Relaxed structures: amorphous Co50Fe21Ta17Nb12

A learned potential made each cell by melting and quenching, and DFT then relaxed it at 0 K.

A cell of the glass, with its volume free (Co49Fe21Nb12Ta17), relaxed in r2SCAN:
99
Lattice="10.9123 0 0 0 10.9123 0 0 0 10.9123" pbc="T T T"
Nb 4.381 1.727 0.049
Fe 2.464 5.33 0.085
Co 5.429 9.822 0.164
Nb 5.211 5.725 0.31
Co 0.389 3.523 0.488
Ta 1.575 1.033 0.653
Co 9.91 1.398 1.018
Co 9.812 5.522 1.012
Co 6.672 7.697 1.037
Co 7.692 9.966 0.981
Co 1.657 9.376 1.147
Fe 3.924 7.857 1.204
Co 2.874 3.438 1.278
Co 7.606 5.093 1.523
Co 7.311 2.63 1.567
Nb 10.255 9.941 1.565
Co 3.68 10.258 1.823
Co 5.779 0.712 2.001
Co 10.659 7.532 2.114
Nb 5.207 3.73 2.297
Ta 9.558 3.328 2.424
Nb 1.055 5.225 2.46
Co 3.464 5.82 2.491
Co 1.153 2.534 2.639
Fe 5.786 6.415 2.733
Ta 8.299 7.634 2.914
Nb 5.735 9.217 2.899
Ta 3.593 1.476 2.995
Co 1.508 10.815 3.029
Ta 8.123 0.543 3.07
Ta 1.895 8.146 3.187
Co 10.597 1.109 3.606
Co 9.767 5.49 3.721
Co 6.465 2.325 3.887
Co 2.862 3.776 3.895
Nb 7.401 4.804 4.04
Fe 10.017 9.343 3.982
Fe 4.088 7.356 4.192
Co 3.309 9.956 4.323
Co 5.567 0.17 4.534
Co 0.166 7.239 4.62
Co 8.922 2.687 4.738
Fe 4.816 4.988 4.823
Co 2.261 5.902 4.85
Co 6.391 7.245 4.798
Co 1.937 1.588 4.902
Ta 0.336 3.563 4.998
Fe 7.634 9.597 4.977
Fe 0.971 10.278 5.28
Co 8.666 6.929 5.382
Fe 9.702 0.414 5.561
Nb 4.566 2.272 5.625
Co 7.386 1.09 5.706
Fe 4.969 8.963 5.672
Fe 7.099 3.33 6.104
Co 9.175 4.713 6.231
Nb 2.257 8.072 6.243
Co 6.907 5.679 6.493
Ta 9.978 8.68 6.456
Ta 2.738 4.23 6.642
Fe 0.164 6.036 6.649
Fe 4.55 6.543 6.69
Ta 3.205 10.842 6.706
Fe 5.858 10.739 6.934
Co 1.402 1.787 7.13
Ta 7.108 8.254 7.139
Co 8.336 10.677 7.345
Ta 9.433 2.287 7.435
Fe 5.35 4.096 7.429
Co 0.405 3.888 7.608
Fe 0.146 10.726 7.739
Co 8.753 6.533 8.01
Co 3.989 2.287 8.161
Co 7.806 4.304 8.274
Ta 4.589 8.739 8.337
Ta 6.68 1.863 8.351
Fe 2.029 6.2 8.379
Co 2.062 8.89 8.536
Co 6.003 6.062 8.645
Co 0.082 7.683 8.578
Co 9.09 8.97 8.776
Co 4.725 0.213 9.07
Fe 2.303 0.529 9.088
Fe 6.856 10.143 9.148
Fe 3.983 4.75 9.159
Co 0.048 1.852 9.517
Nb 2.072 3.207 9.457
Nb 10.539 5.223 9.505
Fe 6.808 7.898 9.734
Ta 9.091 0.29 9.797
Co 3.629 7.116 9.82
Co 0.439 9.912 9.974
Co 6.1 3.66 10.159
Co 7.856 5.673 10.207
Ta 8.692 3.141 10.385
Co 3.153 9.714 10.422
Co 6.902 1.078 10.798
Ta 9.183 7.738 10.825
Nb 1.186 7.386 10.882

A cell of the glass, with its volume free (Co51Fe21Nb12Ta17), relaxed in r2SCAN:
101
Lattice="10.9535 0 0 0 10.9535 0 0 0 10.9535" pbc="T T T"
Co 5.934 8.036 0.337
Nb 6.416 3.719 0.662
Co 0.778 5.886 0.679
Ta 4.371 10.228 0.687
Ta 1.272 10.607 0.752
Co 4.577 1.93 0.972
Fe 8.228 8.106 1.053
Co 10.47 3.893 1.156
Fe 9.018 5.818 1.339
Fe 6.587 0.853 1.392
Fe 3.981 4.09 1.372
Co 3.356 6.265 1.407
Co 2.13 8.402 1.436
Co 9.164 10.764 1.413
Ta 10.654 8.083 1.653
Co 0.144 1.626 1.8
Co 2.647 1.509 1.87
Ta 8.568 2.281 1.972
Ta 6.246 6.196 2.036
Ta 1.626 4.036 2.484
Co 4.311 8.059 2.6
Ta 6.559 9.323 2.554
Co 8.295 4.459 3.015
Co 3.055 10.105 2.957
Co 5.884 3.337 3.066
Co 10.604 5.602 3.108
Co 0.535 9.897 3.121
Nb 4.911 0.984 3.347
Co 9.122 9.451 3.34
Nb 1.844 7.004 3.455
Co 10.315 3.146 3.632
Co 7.497 0.408 3.685
Ta 8.457 7.145 3.72
Fe 9.789 0.785 3.754
Nb 4.171 5.364 3.784
Nb 1.503 1.111 3.988
Fe 3.283 2.958 3.985
Co 10.77 7.741 4.334
Fe 5.846 7.46 4.392
Fe 6.745 5.11 4.549
Co 4.711 9.523 4.594
Nb 7.764 2.608 4.947
Co 1.098 4.233 4.877
Co 2.001 9.358 5.02
Co 7.46 9.258 5.06
Co 3.541 0.655 5.332
Ta 9.521 5.002 5.412
Co 3.468 7.535 5.499
Nb 10.36 9.887 5.622
Nb 4.946 3.126 5.793
Co 3.024 4.998 5.922
Ta 10.629 2.081 5.981
Ta 6.015 0.251 6.074
Co 8.482 0.544 6.062
Fe 1.111 6.461 6.102
Co 7.524 6.86 6.149
Co 2.189 2.542 6.178
Fe 5.179 5.934 6.22
Co 9.839 7.443 6.422
Fe 5.655 8.354 6.673
Co 7.076 4.471 6.839
Fe 3.769 9.685 6.836
Ta 1.618 0.127 6.966
Co 10.864 4.233 7.235
Co 1.49 8.537 7.369
Ta 7.964 9.22 7.566
Co 6.247 2.262 7.802
Co 9.974 0.144 7.924
Nb 3.784 1.567 7.962
Ta 8.87 2.871 7.968
Ta 2.19 4.132 8.098
Co 4.698 4.574 8.083
Nb 3.427 7.009 8.062
Nb 9.02 5.854 8.25
Fe 6.376 6.51 8.299
Co 10.301 8.509 8.449
Co 5.467 10.566 8.392
Co 7.743 0.587 8.455
Co 0.746 2.052 8.498
Co 0.708 6.356 8.455
Fe 6.786 4.132 9.147
Co 5.419 8.467 9.112
Fe 3.046 9.623 9.178
Co 0.815 10.443 9.269
Co 7.994 8.003 9.605
Co 0.053 4.319 9.664
Co 5.567 1.335 9.963
Co 4.178 3.333 9.963
Fe 1.289 8.047 10.082
Co 3.051 0.849 10.188
Nb 10.091 1.339 10.318
Fe 2.663 5.404 10.286
Co 5.04 5.764 10.327
Fe 7.71 1.915 10.372
Fe 9.947 6.872 10.364
Fe 8.849 4.073 10.459
Co 9.881 9.474 10.477
Fe 7.353 6.07 10.576
Ta 7.266 10.182 10.552
Co 3.644 7.852 10.698
Ta 1.721 2.799 10.835

A cell of the glass, with its volume free (Co49Fe21Nb12Ta17), relaxed in r2SCAN:
99
Lattice="10.9067 0 0 0 10.9067 0 0 0 10.9067" pbc="T T T"
Nb 4.345 1.786 0.112
Fe 9.103 2.832 0.125
Co 7.325 5.751 0.059
Ta 5.628 9.762 0.108
Co 4.765 4.703 0.48
Fe 5.146 7.092 0.509
Co 9.775 0.513 0.922
Fe 2.381 3.695 0.964
Co 3.071 8.369 0.981
Co 6.683 3.443 1.092
Co 0.546 5.224 1.243
Fe 7.423 7.946 1.157
Fe 0.845 7.599 1.37
Co 3.592 10.596 1.494
Co 9.737 9.044 1.678
Co 9.378 6.581 1.765
Ta 0.07 2.51 1.95
Co 8.832 4.265 1.911
Fe 2.67 1.67 2.232
Ta 1.117 10.35 2.154
Co 8.339 1.86 2.344
Ta 3.132 5.941 2.296
Ta 6.368 5.813 2.416
Ta 7.692 10.26 2.389
Nb 5.566 1.126 2.524
Co 4.468 3.526 2.453
Ta 5.119 8.686 2.774
Co 1.808 3.851 3.279
Co 8.109 7.705 3.444
Fe 2.319 8.213 3.405
Fe 10.04 0.234 3.6
Co 8.673 5.436 3.806
Nb 0.182 5.876 3.757
Fe 10.585 8.577 3.795
Co 3.344 10.656 3.816
Ta 7.05 3.384 3.934
Co 1.128 1.507 4.076
Fe 9.719 3.015 4.122
Co 4.641 6.724 4.097
Nb 3.636 2.159 4.542
Co 5.662 10.537 4.475
Fe 7.898 1.011 4.611
Co 4.874 4.402 4.622
Co 8.105 9.564 4.912
Co 6.807 5.836 5.009
Nb 2.603 5.551 5.174
Fe 1.467 10.288 5.223
Co 0.693 3.648 5.42
Co 6.409 8.038 5.398
Co 1.272 7.859 5.513
Co 5.872 1.871 5.625
Co 9.403 7.256 5.572
Nb 3.881 8.62 5.568
Co 10.175 9.742 5.976
Ta 9.064 4.698 6.081
Ta 10.484 1.408 6.175
Co 4.891 6.165 6.403
Fe 3.888 0.368 6.474
Fe 2.085 1.974 6.494
Co 8.225 2.461 6.632
Co 6.486 4.106 6.647
Fe 6.133 10.135 6.619
Co 0.293 5.82 6.65
Fe 8.288 0.175 6.905
Ta 4.14 3.613 7.035
Co 7.136 6.269 7.312
Co 1.777 4.255 7.414
Ta 8.135 8.489 7.419
Ta 0.184 8.029 7.7
Fe 2.767 9.062 7.745
Ta 2.844 6.545 7.817
Co 5.454 8.167 7.764
Nb 6.147 1.479 8.048
Co 10.231 3.789 8.121
Nb 1.197 10.78 8.211
Fe 9.211 6.154 8.278
Co 0.983 2.204 8.514
Co 9.745 9.885 8.566
Co 4.598 10.375 8.607
Co 3.402 1.512 8.665
Co 7.094 10.241 8.89
Nb 7.791 3.887 8.972
Ta 5.361 5.771 9.038
Nb 9.471 1.318 9.076
Co 5.432 3.305 9.381
Ta 0.655 5.706 9.434
Nb 2.901 3.846 9.537
Co 4.069 8.177 9.627
Co 6.872 7.805 9.692
Co 1.61 8.202 9.864
Co 2.87 10.257 10.241
Nb 9.668 7.715 10.297
Co 0.373 3.372 10.378
Co 9.501 5.071 10.628
Fe 2.949 6.239 10.641
Co 0.226 9.968 10.61
Fe 8.402 9.829 10.669
Fe 1.502 1.279 10.777
Ta 7.187 1.24 10.881

A cell of the glass, with its volume free (Co51Fe21Nb12Ta17), relaxed in r2SCAN:
101
Lattice="10.9734 0 0 0 10.9734 0 0 0 10.9734" pbc="T T T"
Nb 4.844 6.606 0.123
Co 2.476 7.625 0.075
Ta 10.626 7.955 0.116
Ta 4.058 3.951 0.171
Co 8.22 3.536 0.266
Co 7.536 1.034 0.442
Co 9.957 5.303 0.626
Nb 7.795 6.427 0.605
Co 4.232 9.157 0.803
Co 1.362 3.249 0.861
Fe 9.974 2.502 1.197
Co 5.365 1.989 1.342
Fe 6.406 4.348 1.355
Nb 0.986 0.778 1.59
Fe 3.702 0.276 1.69
Co 2.717 5.34 1.656
Co 2.046 9.419 1.708
Fe 8.238 8.815 1.903
Fe 10.58 9.599 1.915
Fe 6.304 10.696 2.018
Co 0.956 7.164 2.116
Co 9.052 0.51 2.159
Co 5.809 7.934 2.228
Fe 3.183 2.641 2.365
Fe 3.255 7.493 2.431
Co 7.433 2.283 2.496
Co 8.571 4.49 2.511
Co 9.599 6.949 2.646
Nb 0.157 4.73 2.728
Fe 4.891 5.715 2.688
Fe 4.199 9.592 3.296
Co 1.115 2.498 3.478
Co 5.295 3.518 3.451
Co 9.687 2.602 3.725
Ta 7.152 6.218 3.721
Fe 2.519 0.493 3.761
Co 6.756 9.263 3.881
Co 9.284 9.739 3.862
Co 10.741 0.536 4.018
Ta 5.25 1.042 4.049
Ta 1.029 9.146 3.968
Ta 2.719 4.965 4.084
Co 7.853 0.652 4.265
Co 0.716 6.543 4.512
Co 3.236 2.654 4.785
Co 9.399 5.133 4.756
Ta 4.303 7.524 4.803
Ta 7.535 3.333 4.892
Ta 9.31 7.675 5.047
Co 3.003 9.869 5.425
Nb 0.482 3.998 5.606
Ta 5.16 5.062 5.612
Co 6.67 7.653 5.727
Fe 5.332 9.838 5.75
Co 7.938 9.831 5.873
Ta 1.347 1.096 5.993
Ta 9.434 1.527 6.219
Fe 5.221 2.74 6.195
Co 1.187 8.196 6.226
Fe 10.463 9.92 6.222
Co 3.857 0.86 6.402
Co 2.434 6.124 6.453
Co 10.677 6.351 6.705
Nb 6.65 0.856 6.843
Ta 7.762 5.733 6.763
Ta 2.955 3.586 7.075
Co 3.609 8.391 7.166
Co 7.224 3.182 7.438
Co 9.554 4.048 7.358
Co 8.707 8.068 7.426
Co 5.056 6.689 7.577
Co 1.953 10.038 7.584
Fe 0.389 2.635 7.917
Nb 6.386 9.001 7.913
Co 8.721 10.468 8.012
Fe 0.966 4.991 8.112
Co 0.003 0.343 8.264
Co 4.32 10.608 8.329
Co 2.38 1.24 8.433
Co 10.637 9.022 8.531
Fe 4.68 1.951 8.631
Ta 5.474 4.51 8.611
Ta 1.557 7.565 8.669
Co 3.296 5.825 8.965
Nb 9.724 6.299 9.033
Ta 8.827 2.018 9.089
Fe 6.904 6.798 9.117
Co 6.946 0.2 9.295
Co 7.917 4.608 9.287
Fe 4.173 8.495 9.447
Co 2.197 3.412 9.463
Co 8.555 8.558 9.768
Co 10.501 3.828 9.857
Co 6.331 2.641 10.133
Fe 0.528 1.661 10.163
Nb 1.831 10.144 10.209
Co 4.969 0.192 10.591
Nb 9.645 10.669 10.641
Nb 1.301 5.497 10.713
Fe 3.068 1.639 10.79
Nb 6.536 9.105 10.842
